Relaxed structures: I4/mmm TiAl3(001) on Fd-3m MgRh2O4(100)

5 cells of TiAl3(001) on 2 of MgRh2O4(100), with [2-10] along [001]; the film is strained by −0.1% and −0.1% in the plane and +0.1% along its normal. The learned potential PET-MAD placed the film on the substrate, for up to three pairs of terminations. DFT then relaxed up to 6 Å on each side of the interface, with the rest of the substrate held and the rest of the film rigid, and the same atoms of each slab alone.

The interface (45 Al, 22 Mg, 88 O, 44 Rh and 15 Ti atoms), relaxed in r2SCAN+rVV10:
214
Lattice="6.029 6.029 0 -6.029 6.029 0 0 0 50.4" pbc="T T F"
O -4.816 6.368 7.27
O 1.213 6.368 7.27
O -1.573 1.802 7.937
O -1.573 7.832 7.937
Rh -3.372 7.151 7.982
Rh 2.657 7.151 7.982
Mg -0.235 6.186 8.554
Mg 5.794 6.186 8.554
Rh -1.472 2.853 9.684
Rh 1.586 2.942 9.732
O -2.934 4.239 9.673
O 3.095 4.239 9.673
O 0.013 4.351 9.682
Rh -1.472 8.882 9.684
Rh 1.586 8.971 9.732
O 0.013 10.38 9.682
O 0.091 1.558 9.887
O -3.011 7.593 9.876
O 0.091 7.587 9.887
O 3.018 7.593 9.876
Mg -3.031 5.821 10.802
Mg 2.998 5.821 10.802
O -1.366 3.058 11.753
O 1.377 3.05 11.769
Rh 0.003 4.541 11.802
O -1.366 9.086 11.753
O 1.377 9.079 11.769
Rh 0.003 10.57 11.802
Rh 0.015 1.52 11.871
O -4.637 6.034 11.944
O -1.379 6.038 11.925
O 1.392 6.034 11.944
O 4.65 6.038 11.925
Rh 0.015 7.549 11.871
Mg -2.995 3.009 12.895
Mg -2.995 9.038 12.895
O 0 1.392 13.896
O 0 4.637 13.896
O 0 7.421 13.896
O 0 10.666 13.896
Rh -4.522 6.029 13.977
Rh -1.507 6.029 13.977
Rh 1.507 6.029 13.977
Rh 4.522 6.029 13.977
O -3.014 4.637 14.058
O 3.014 4.637 14.058
O -3.014 7.421 14.058
O 3.014 7.421 14.058
Mg 0 3.015 15.043
Mg 0 9.043 15.043
O -4.407 6.029 16.027
O -1.623 6.029 16.027
O 1.623 6.029 16.027
O 4.407 6.029 16.027
Rh -3.014 4.522 16.108
Rh 3.014 4.522 16.108
Rh -3.015 7.536 16.108
Rh 3.015 7.536 16.108
O -1.623 3.014 16.19
O 1.623 3.014 16.19
O -1.623 9.043 16.19
O 1.623 9.043 16.19
Mg 0 0 17.174
Mg 0 6.029 17.174
Rh -1.507 3.014 18.24
Rh 1.507 3.014 18.24
O -3.015 4.407 18.159
O 3.015 4.407 18.159
O -3.015 7.652 18.159
O 3.014 7.652 18.159
Rh -1.507 9.043 18.24
Rh 1.507 9.043 18.24
O 0 1.623 18.322
O 0 4.407 18.322
O 0 7.652 18.322
O 0 10.436 18.322
Mg -3.014 6.029 19.306
Mg 3.014 6.029 19.306
O -1.392 3.014 20.29
O 1.392 3.014 20.29
O -1.392 9.043 20.29
O 1.392 9.043 20.29
Rh 0 1.507 20.372
Rh 0 4.522 20.372
Rh 0 7.536 20.372
Rh 0 10.551 20.372
O -4.637 6.029 20.453
O -1.392 6.029 20.453
O 1.392 6.029 20.453
O 4.637 6.029 20.453
Mg -3.015 3.014 21.438
Mg 3.015 3.014 21.438
O 0 1.392 22.422
O 0 4.637 22.422
O 0 7.421 22.422
O 0 10.666 22.422
Rh -4.522 6.029 22.503
Rh -1.507 6.029 22.503
Rh 1.507 6.029 22.503
Rh 4.522 6.029 22.503
O -3.014 4.637 22.585
O 3.014 4.637 22.585
O -3.014 7.421 22.585
O 3.014 7.421 22.585
Mg 0 3.015 23.569
Mg 0 9.043 23.569
Rh -3.014 4.522 24.635
Rh 3.014 4.522 24.635
O -4.407 6.029 24.553
O -1.623 6.029 24.553
O 1.623 6.029 24.553
O 4.407 6.029 24.553
Rh -3.015 7.536 24.635
Rh 3.015 7.536 24.635
O -1.623 3.014 24.716
O 1.623 3.014 24.716
O -1.623 9.043 24.716
O 1.623 9.043 24.716
Mg 0.002 0.008 25.683
Mg -0.002 6.02 25.692
O -3.014 4.406 26.685
O 3.026 4.383 26.681
O -3.003 7.654 26.685
O 3.014 7.676 26.675
O -0.007 1.669 26.751
Rh -1.486 3.035 26.769
Rh 1.494 3.022 26.764
O 0.009 4.39 26.759
O 0.015 7.649 26.835
Rh -1.484 9.03 26.755
Rh 1.504 9.045 26.754
O -0.004 10.41 26.768
Mg 2.932 6.039 27.703
Mg -2.948 6.036 27.779
O -1.363 2.994 28.85
O 1.404 2.996 28.838
O -1.329 9.075 28.786
O 1.407 9.087 28.793
O -4.568 6.023 28.94
O 4.59 6.035 28.855
Rh 0.067 10.591 28.922
Rh 0.056 1.467 28.96
O -1.381 5.997 29.043
O 1.409 5.991 28.972
Rh 0.044 7.558 29.054
Rh 0.035 4.464 29.209
Mg 3.068 3.109 29.837
Mg -3.014 3.13 29.921
Ti 4.468 6.232 30.691
Al -1.547 6.215 30.799
Rh 2.077 6.612 30.808
O -2.755 7.503 30.928
Rh -5.076 5.84 31.005
O 4.035 4.282 31.299
O -2.326 4.578 31.295
Al -0.255 9.651 31.351
Ti -0.255 3.93 31.488
O -1.244 2.066 31.785
Al 2.479 4.737 32.361
Ti -3.894 4.685 32.542
Ti 0.516 7.076 32.483
Ti -3.341 7.964 32.599
Al 3.159 7.953 32.72
Al 0.111 1.188 32.791
Al -0.166 5.121 34.537
Al -1.349 7.519 34.629
Al 1.073 8.743 34.638
Al 3.43 3.845 34.74
Al 1.019 2.695 34.771
Al -2.542 3.83 34.82
Al -3.749 6.294 34.785
Al 2.205 6.291 34.761
Al -0.106 11.1 34.782
Al -1.382 1.399 34.96
Al -4.375 4.46 36.849
Ti 1.628 4.476 36.838
Ti -1.963 5.676 36.846
Al 0.417 6.889 36.789
Al -3.162 8.089 36.828
Ti -0.764 9.298 36.829
Ti 0.448 0.842 36.905
Al -0.759 3.277 36.857
Al 4.046 5.645 36.88
Ti 2.846 8.072 36.892
Al -1.369 1.454 38.984
Al 1.045 2.66 38.983
Al -2.572 3.866 38.983
Al 3.454 3.865 38.984
Al -0.163 5.071 38.984
Al -3.78 6.277 38.984
Al 2.251 6.277 38.983
Al -1.367 7.483 38.983
Al 1.043 8.689 38.984
Al -0.161 11.1 38.983
Al 0.439 0.849 41.072
Ti -0.765 3.26 41.129
Ti -4.382 4.466 41.129
Al 1.645 4.467 41.072
Al -1.973 5.672 41.072
Ti 4.058 5.672 41.129
Ti 0.441 6.878 41.129
Ti -3.177 8.084 41.129
Al 2.851 8.084 41.072
Al -0.767 9.29 41.072
Al -1.369 1.453 43.17
Al 1.04 2.66 43.171
Al -2.577 3.866 43.171
Al 3.454 3.864 43.17
Al -0.163 5.07 43.17
Al -3.781 6.276 43.17
Al 2.246 6.278 43.171
Al -1.371 7.484 43.171
Al 1.042 8.688 43.17
Al -0.166 11.101 43.171

The strained slab of I4/mmm TiAl3(001) alone (45 Al and 15 Ti atoms), relaxed in r2SCAN+rVV10:
60
Lattice="6.029 6.029 0 -6.029 6.029 0 0 0 24" pbc="T T F"
Al 0.469 0.89 6.66
Al 1.674 4.507 6.66
Al -1.943 5.713 6.661
Al 2.88 8.124 6.661
Al -0.737 9.33 6.661
Ti -0.737 3.301 6.766
Ti -4.355 4.507 6.766
Ti 4.086 5.713 6.766
Ti 0.469 6.919 6.766
Ti -3.149 8.124 6.766
Al -1.34 1.493 8.856
Al 1.072 2.699 8.856
Al -2.546 3.904 8.856
Al 3.483 3.904 8.856
Al -0.134 5.11 8.856
Al -3.752 6.316 8.856
Al 2.278 6.316 8.856
Al -1.34 7.522 8.856
Al 1.072 8.727 8.856
Al -0.134 11.139 8.856
Ti 0.469 0.89 11.022
Al -0.737 3.302 10.972
Al -4.354 4.508 10.972
Ti 1.675 4.508 11.022
Ti -1.942 5.713 11.022
Al 4.087 5.713 10.972
Al 0.469 6.919 10.972
Al -3.148 8.125 10.972
Ti 2.881 8.125 11.022
Ti -0.736 9.331 11.022
Al -1.34 1.494 13.13
Al 1.073 2.7 13.129
Al -2.544 3.906 13.129
Al 3.483 3.905 13.13
Al -0.134 5.111 13.13
Al -3.752 6.317 13.13
Al 2.279 6.317 13.129
Al -1.338 7.523 13.129
Al 1.071 8.729 13.13
Al -0.132 11.14 13.129
Al 0.468 0.889 15.218
Al 1.674 4.507 15.218
Al -1.944 5.712 15.218
Al 2.879 8.124 15.218
Al -0.738 9.33 15.218
Ti -0.736 3.3 15.275
Ti -4.354 4.506 15.275
Ti 4.087 5.712 15.275
Ti 0.469 6.918 15.275
Ti -3.148 8.124 15.275
Al -1.341 1.493 17.316
Al 1.069 2.7 17.317
Al -2.549 3.906 17.317
Al 3.482 3.904 17.316
Al -0.135 5.11 17.316
Al -3.752 6.316 17.316
Al 2.275 6.318 17.317
Al -1.343 7.524 17.317
Al 1.071 8.727 17.316
Al -0.137 11.141 17.317

The interface (45 Al, 22 Mg, 88 O, 44 Rh and 15 Ti atoms), relaxed in r2SCAN+rVV10:
214
Lattice="6.029 6.029 0 -6.029 6.029 0 0 0 50.4" pbc="T T F"
O -4.816 6.368 7.252
O 1.213 6.368 7.252
O -1.573 1.802 7.919
O -1.573 7.832 7.919
Rh -3.372 7.151 7.964
Rh 2.657 7.151 7.964
Mg -0.235 6.186 8.537
Mg 5.794 6.186 8.537
Rh -1.472 2.853 9.666
Rh 1.586 2.942 9.714
O -2.934 4.239 9.656
O 3.095 4.239 9.656
O 0.013 4.351 9.664
Rh -1.472 8.882 9.666
Rh 1.586 8.971 9.714
O 0.013 10.38 9.664
O 0.091 1.558 9.87
O -3.011 7.593 9.859
O 0.091 7.587 9.87
O 3.018 7.593 9.859
Mg -3.031 5.821 10.784
Mg 2.998 5.821 10.784
O -1.366 3.058 11.736
O -1.366 9.086 11.736
O 1.377 3.05 11.752
Rh 0.003 4.541 11.784
O 1.377 9.079 11.752
Rh 0.003 10.57 11.784
Rh 0.015 1.52 11.853
O -4.637 6.034 11.926
O -1.379 6.038 11.908
O 1.392 6.034 11.926
O 4.65 6.038 11.908
Rh 0.015 7.549 11.853
Mg -2.995 3.009 12.877
Mg -2.995 9.038 12.877
O 0 1.392 13.878
O 0 4.637 13.878
O 0 7.421 13.878
O 0 10.666 13.878
O -3.014 4.637 14.041
O 3.014 4.637 14.041
Rh -4.522 6.029 13.959
Rh -1.507 6.029 13.959
Rh 1.507 6.029 13.959
Rh 4.522 6.029 13.959
O -3.014 7.421 14.041
O 3.014 7.421 14.041
Mg 0 3.015 15.025
Mg 0 9.043 15.025
O -4.407 6.029 16.009
O -1.623 6.029 16.009
O 1.623 6.029 16.009
O 4.407 6.029 16.009
Rh -3.014 4.522 16.091
Rh 3.014 4.522 16.091
Rh -3.015 7.536 16.091
Rh 3.015 7.536 16.091
O -1.623 3.014 16.172
O 1.623 3.014 16.172
O -1.623 9.043 16.172
O 1.623 9.043 16.172
Mg 0 0 17.157
Mg 0 6.029 17.157
O -3.015 4.407 18.141
O 3.015 4.407 18.141
O -3.015 7.652 18.141
O 3.014 7.652 18.141
Rh -1.507 3.014 18.222
Rh 1.507 3.014 18.222
Rh -1.507 9.043 18.222
Rh 1.507 9.043 18.222
O 0 1.623 18.304
O 0 4.407 18.304
O 0 7.652 18.304
O 0 10.436 18.304
Mg -3.014 6.029 19.288
Mg 3.014 6.029 19.288
O -1.392 3.014 20.272
O 1.392 3.014 20.272
O -1.392 9.043 20.272
O 1.392 9.043 20.272
Rh 0 1.507 20.354
Rh 0 4.522 20.354
O -4.637 6.029 20.435
O -1.392 6.029 20.435
O 1.392 6.029 20.435
O 4.637 6.029 20.435
Rh 0 7.536 20.354
Rh 0 10.551 20.354
Mg -3.015 3.014 21.42
Mg 3.015 3.014 21.42
O 0 1.392 22.404
O 0 4.637 22.404
O 0 7.421 22.404
O 0 10.666 22.404
Rh -4.522 6.029 22.485
Rh -1.507 6.029 22.485
Rh 1.507 6.029 22.485
Rh 4.522 6.029 22.485
O -3.014 4.637 22.567
O 3.014 4.637 22.567
O -3.014 7.421 22.567
O 3.014 7.421 22.567
Mg 0 3.015 23.551
Mg 0 9.043 23.551
O -4.407 6.029 24.536
O -1.623 6.029 24.536
O 1.623 6.029 24.536
O 4.407 6.029 24.536
Rh -3.014 4.522 24.617
Rh 3.014 4.522 24.617
Rh -3.015 7.536 24.617
Rh 3.015 7.536 24.617
O -1.623 3.014 24.698
O 1.623 3.014 24.698
O -1.623 9.043 24.698
O 1.623 9.043 24.698
Mg 0.001 6.036 25.674
Mg 0 12.054 25.683
Rh -1.483 3.023 26.739
Rh 1.514 3.027 26.733
O -3.013 4.39 26.669
O 3.031 4.396 26.673
O -3.01 7.652 26.667
O 3.021 7.66 26.67
O -0.002 10.381 26.744
O 0.01 1.661 26.788
O 0.007 4.398 26.759
Rh -1.495 9.018 26.762
Rh 1.504 9.021 26.751
O -0.003 7.623 26.904
Mg -2.937 6.037 27.786
Mg 2.967 6.045 27.781
O -1.284 3.022 28.755
O 1.454 3.056 28.77
O -4.59 5.986 28.839
O 4.674 6.081 28.796
O -1.365 9.023 28.814
O 1.408 9.018 28.808
Rh 0.136 1.494 28.867
Rh 0.037 10.537 28.852
Rh 0.081 4.543 28.967
O 1.433 6.045 29.118
Rh 0.044 7.518 29.06
O -1.486 6.024 29.164
Mg -2.922 3.044 29.794
Mg 3.052 3.352 29.847
Al 4.605 6.262 30.596
O 3.426 4.994 30.907
Al -1.281 5.663 30.903
Rh -5.06 5.766 30.867
O 3.695 7.701 31.069
Rh 1.034 5.638 31.214
O -2.432 4.327 31.357
O -3.312 8.698 31.685
Al 1.449 1.472 32.415
Al -0.082 10.285 32.441
Al -2.247 2.634 32.53
Al 2.874 4.492 32.505
Al 1.023 7.606 32.543
Al 0.185 3.853 32.597
Al -3.564 5.029 32.64
Al -1.862 8.128 32.656
Ti -0.357 2.041 34.525
Ti 0.924 5.545 34.522
Al 3.317 6.736 34.566
Ti 1.993 9.175 34.592
Al -1.572 4.391 34.702
Al -5.294 5.579 34.721
Ti -2.827 6.722 34.707
Ti -1.605 10.278 34.69
Al 2.041 3.089 34.754
Al -0.381 7.888 34.874
Al -2.177 2.544 36.736
Al 0.239 3.745 36.781
Al -3.412 4.942 36.779
Al 2.646 4.938 36.78
Al -0.979 6.119 36.812
Al 5.026 6.156 36.775
Al 1.47 7.335 36.769
Al -4.626 7.361 36.802
Al -2.21 8.54 36.827
Al 0.215 9.76 36.791
Ti 2.03 3.132 38.896
Ti -1.588 4.338 38.896
Ti -5.205 5.543 38.896
Ti 3.235 6.749 38.896
Ti -0.382 7.955 38.896
Al -0.384 1.926 38.959
Al 0.822 5.543 38.959
Al -2.796 6.749 38.959
Al 2.028 9.161 38.959
Al -1.59 10.366 38.959
Al -2.194 2.527 41.096
Al 0.219 3.734 41.096
Al -3.399 4.94 41.096
Al 2.629 4.939 41.096
Al -0.988 6.145 41.096
Al 5.042 6.146 41.096
Al -4.606 7.351 41.096
Al 1.424 7.352 41.096
Al -2.193 8.557 41.096
Al 0.217 9.762 41.096
Ti -0.388 1.922 43.143
Ti 0.817 5.539 43.143
Ti -2.8 6.745 43.143
Ti 2.023 9.157 43.143
Ti -1.594 10.362 43.143
Al 2.025 3.127 43.247
Al -1.593 4.332 43.247
Al -5.21 5.538 43.247
Al 3.231 6.744 43.247
Al -0.387 7.95 43.247

The strained slab of I4/mmm TiAl3(001) alone (45 Al and 15 Ti atoms), relaxed in r2SCAN+rVV10:
60
Lattice="6.029 6.029 0 -6.029 6.029 0 0 0 24" pbc="T T F"
Al -2.174 2.54 6.703
Al 0.239 3.745 6.703
Al -3.379 4.95 6.703
Al 2.65 4.951 6.703
Al -0.968 6.157 6.703
Al 5.061 6.156 6.703
Al -4.585 7.363 6.703
Al 1.444 7.362 6.703
Al -2.173 8.568 6.703
Al 0.238 9.774 6.703
Ti -0.365 1.937 8.7
Ti 0.841 5.554 8.7
Ti -2.776 6.76 8.7
Ti 2.047 9.171 8.7
Ti -1.571 10.377 8.7
Al 2.047 3.142 8.802
Al -1.571 4.348 8.802
Al -5.188 5.554 8.802
Al 3.253 6.76 8.802
Al -0.365 7.966 8.802
Al -2.174 2.54 10.863
Al 0.237 3.746 10.863
Al -3.38 4.951 10.863
Al 2.65 4.952 10.863
Al -0.968 6.158 10.863
Al 5.06 6.157 10.863
Al -4.585 7.364 10.863
Al 1.443 7.363 10.863
Al -2.174 8.569 10.863
Al 0.238 9.775 10.863
Al -0.367 1.938 13.028
Ti 2.046 3.144 12.965
Ti -1.571 4.35 12.965
Ti -5.189 5.556 12.965
Al 0.839 5.555 13.028
Al -2.779 6.761 13.028
Ti 3.252 6.761 12.965
Ti -0.365 7.967 12.965
Al 2.044 9.173 13.028
Al -1.573 10.378 13.028
Al -2.178 2.539 15.165
Al 0.235 3.746 15.166
Al -3.382 4.952 15.166
Al 2.646 4.951 15.165
Al -0.972 6.157 15.165
Al 5.059 6.158 15.166
Al -4.589 7.362 15.165
Al 1.441 7.364 15.166
Al -2.176 8.569 15.166
Al 0.234 9.774 15.165
Ti -0.372 1.934 17.212
Ti 0.834 5.551 17.212
Ti -2.783 6.757 17.212
Ti 2.04 9.169 17.212
Ti -1.577 10.374 17.212
Al 2.041 3.139 17.316
Al -1.576 4.344 17.316
Al -5.194 5.55 17.316
Al 3.247 6.756 17.316
Al -0.37 7.962 17.316

The interface (45 Al, 22 Mg, 88 O, 44 Rh and 15 Ti atoms), relaxed in r2SCAN+rVV10:
214
Lattice="6.029 6.029 0 -6.029 6.029 0 0 0 50.4" pbc="T T F"
O -1.383 6.432 7.33
O 4.646 6.432 7.33
Rh -2.719 7.598 7.746
Rh 3.31 7.598 7.746
O 1.822 2.651 7.841
O 1.822 8.68 7.841
Mg -0.172 5.991 8.723
Mg 5.857 5.991 8.723
Rh 1.51 2.958 9.713
O -3.018 7.596 9.737
O 3.011 7.596 9.737
Rh 1.51 8.987 9.713
O -0.017 1.563 9.83
Rh -1.567 2.939 9.751
O -3.03 4.285 9.809
O -0.03 4.333 9.765
O 2.999 4.285 9.809
O -0.017 7.593 9.83
Rh -1.566 8.968 9.751
O -0.03 10.363 9.765
Mg -3.03 5.911 10.832
Mg 2.999 5.911 10.832
O -1.361 3.011 11.802
O 1.368 3.013 11.813
O -1.361 9.04 11.802
O 1.368 9.042 11.813
Rh -0.001 1.499 11.866
Rh -0.004 4.514 11.852
O -4.656 6.025 11.948
O -1.395 6.024 11.945
O 1.373 6.025 11.948
O 4.634 6.024 11.945
Rh -0.001 7.528 11.866
Rh -0.004 10.543 11.852
Mg 3.006 3.018 12.916
Mg 3.006 9.047 12.916
O 0 1.392 13.909
O 0 4.637 13.909
O 0 7.421 13.909
O 0 10.666 13.909
Rh -4.522 6.029 13.99
Rh -1.507 6.029 13.99
Rh 1.507 6.029 13.99
Rh 4.522 6.029 13.99
O -3.014 4.637 14.071
O 3.014 4.637 14.071
O -3.014 7.421 14.071
O 3.014 7.421 14.071
Mg 0 3.015 15.056
Mg 0 9.043 15.056
O -4.407 6.029 16.04
O -1.623 6.029 16.04
O 1.623 6.029 16.04
O 4.407 6.029 16.04
Rh -3.014 4.522 16.122
Rh 3.014 4.522 16.122
Rh -3.015 7.536 16.122
Rh 3.015 7.536 16.122
O -1.623 3.014 16.203
O 1.623 3.014 16.203
O -1.623 9.043 16.203
O 1.623 9.043 16.203
Mg 0 0 17.187
Mg 0 6.029 17.187
O -3.015 4.407 18.172
O 3.015 4.407 18.172
O -3.015 7.652 18.172
O 3.014 7.652 18.172
O 0 1.623 18.335
Rh -1.507 3.014 18.253
Rh 1.507 3.014 18.253
O 0 4.407 18.335
O 0 7.652 18.335
Rh -1.507 9.043 18.253
Rh 1.507 9.043 18.253
O 0 10.436 18.335
Mg -3.014 6.029 19.319
Mg 3.014 6.029 19.319
O -1.392 3.014 20.303
O 1.392 3.014 20.303
O -1.392 9.043 20.303
O 1.392 9.043 20.303
Rh 0 1.507 20.385
Rh 0 4.522 20.385
Rh 0 7.536 20.385
Rh 0 10.551 20.385
O -4.637 6.029 20.466
O -1.392 6.029 20.466
O 1.392 6.029 20.466
O 4.637 6.029 20.466
Mg -3.015 3.014 21.451
Mg 3.015 3.014 21.451
O 0 1.392 22.435
O 0 4.637 22.435
O 0 7.421 22.435
O 0 10.666 22.435
Rh -4.522 6.029 22.516
Rh -1.507 6.029 22.516
Rh 1.507 6.029 22.516
Rh 4.522 6.029 22.516
O -3.014 4.637 22.598
O 3.014 4.637 22.598
O -3.014 7.421 22.598
O 3.014 7.421 22.598
Mg 0 3.015 23.582
Mg 0 9.043 23.582
Rh -3.014 4.522 24.648
Rh 3.014 4.522 24.648
O -4.407 6.029 24.566
O -1.623 6.029 24.566
O 1.623 6.029 24.566
O 4.407 6.029 24.566
Rh -3.015 7.536 24.648
Rh 3.015 7.536 24.648
O -1.623 3.014 24.729
O 1.623 3.014 24.729
O -1.623 9.043 24.729
O 1.623 9.043 24.729
Mg 0.001 6.059 25.705
Mg -0.001 12.054 25.704
O 0.011 1.675 26.665
Rh -1.476 3.023 26.75
O -3.005 4.409 26.709
O 3.019 4.42 26.703
O -3.006 7.695 26.682
O 3.022 7.692 26.686
Rh 1.504 3.018 26.766
O 0.001 7.698 26.784
Rh -1.496 9.059 26.798
Rh 1.502 9.059 26.795
O 0.036 4.436 26.892
O -0.002 10.447 26.952
Mg -3.012 6.062 27.725
Mg 2.95 6.051 27.789
O -1.346 3.025 28.761
O 1.371 2.985 28.837
O -1.297 6.067 28.822
Rh 0.043 4.518 28.948
O -4.646 6.022 28.87
O -1.384 9.043 28.864
O 1.377 9.118 28.859
Rh 0.007 1.492 29.019
O 4.525 6.082 28.99
Rh 0.073 7.548 29.043
Rh -0.023 10.604 28.982
O 1.448 6.027 29.058
Mg -2.962 3.455 29.786
Mg -3.039 8.7 29.842
Rh -3.534 6.021 30.652
Ti -1.185 6.038 30.732
Ti 4.746 6.741 30.761
O -0.173 4.392 31.122
Rh 1.698 6.723 31.116
O -0.375 11.095 31.234
O -2.042 2.482 31.329
O 2.763 3.328 31.741
Ti 1.406 4.713 32.358
Al -2.94 7.548 32.426
Al -1.162 3.623 32.518
Al -4.901 5.194 32.453
Ti -1.564 10.121 32.522
Al -0.105 7.657 32.649
Ti 2.345 8.795 32.59
Al 3.334 6.398 33.097
Al -0.745 5.763 34.648
Al 0.486 9.478 34.641
Al 0.438 3.375 34.704
Al -3.129 4.566 34.658
Al 5.324 5.777 34.726
Al -4.345 6.996 34.714
Al -1.986 2.226 34.793
Al 2.825 4.578 34.827
Al 1.581 7.072 34.826
Al -1.938 8.273 34.794
Al -0.154 1.594 36.813
Ti 2.24 2.793 36.815
Ti -1.354 4.007 36.793
Ti -4.971 5.219 36.811
Al 1.034 5.211 36.844
Al -2.567 6.402 36.797
Ti 3.466 6.412 36.814
Ti -0.171 7.61 36.819
Al 2.25 8.844 36.839
Al -1.347 10.031 36.848
Al -1.965 2.194 38.943
Al 0.445 3.4 38.944
Al -3.173 4.606 38.944
Al 2.859 4.606 38.943
Al -0.759 5.812 38.943
Al 5.268 5.812 38.944
Al -4.376 7.018 38.943
Al 1.651 7.017 38.944
Al -1.967 8.223 38.944
Al 0.447 9.429 38.943
Al 2.253 2.795 41.032
Al -1.365 4.001 41.032
Al -4.982 5.207 41.032
Al 3.458 6.413 41.032
Al -0.159 7.619 41.032
Ti -0.157 1.589 41.089
Ti 1.049 5.207 41.089
Ti -2.569 6.412 41.089
Ti 2.254 8.824 41.089
Ti -1.363 10.03 41.089
Al -1.969 2.195 43.131
Al 0.444 3.399 43.13
Al -3.173 4.605 43.13
Al 2.854 4.606 43.131
Al -0.764 5.812 43.131
Al 5.268 5.81 43.13
Al -4.381 7.018 43.131
Al 1.65 7.016 43.13
Al -1.967 8.222 43.13
Al 0.442 9.43 43.131
